Tetragonal SrSi6 from first principles

SrSi6 was built from SrGa6 (P4/mmm; itself a constructed crystal) by replacing Ga by Si.

VASP relaxed the cell in r2SCAN, with PBE PAW potentials (Si, Sr_sv), a 450 eV cutoff, Gaussian smearing of 0.1 eV. That geometry also served for the hybrid HSE06 (VASP). A copy was also relaxed with PBEsol (VASP) and the machine-learned potential PET-OMat-S.

Computing times, on virtual CPUs of a shared Intel Xeon server
Method | k-points | One run
r2SCAN (VASP) | 8×8×5 | not given
r2SCAN (GPAW) | 8×8×5 | 2.8 min on 2 CPUs
PBEsol (VASP) | 8×8×5 | not given
rMS-RPBEl (VASP) | 8×8×5 | not given
HSE06 (VASP) | 8×8×4 | not given
PET-OMat-S | n/a | under 1 s on 1 CPU
One run is the wall time to compute the 7-atom cell from scratch, at fixed geometry with those k-points, plus any analysis of its bands, orbitals and charges, which differs between methods. HSE06 (VASP) takes its exact exchange from every second k-point along each axis.

The cell's proportions changed by 22% as it relaxed. A machine-learned potential finds that this structure, once disturbed, distorts and gains at least 180 meV per atom. HSE06 tends to make a metal's bands too wide and its moments too large, so a GGA is often nearer to measurement. The density of states is a broadened average over interpolated bands, and can be 20% or more from the value at the Fermi level itself.

Tetragonal, P4/mmm (No. 123), with a = 3.930 Å, c = 8.836 Å
Si 2h (1/2, 1/2, 0.199), 4i (0, 1/2, 0.361)
Sr 1a (0, 0, 0)

Property | r2SCAN | HSE06 | PBEsol | PET-OMat-S
Formation energy (eV/atom) | 0.295 | n/a | 0.151 | 0.197
Volume per atom (Å³) | 19.50 | n/a | 18.80 | 19.46
Density of states at E_F (states/eV per atom) | 0.50 | 0.40 | 0.52 | n/a
Highest phonon at Γ (cm⁻¹) | n/a | n/a | 352 | 360

It has no band gap in r2SCAN, and the states at the Fermi level are mainly Si p and Si s. It has none in HSE06 either.

At 0 K, PBEsol finds it unstable, with imaginary vibration at the zone centre (down to 169i cm⁻¹). In r2SCAN it is unstable against its elements.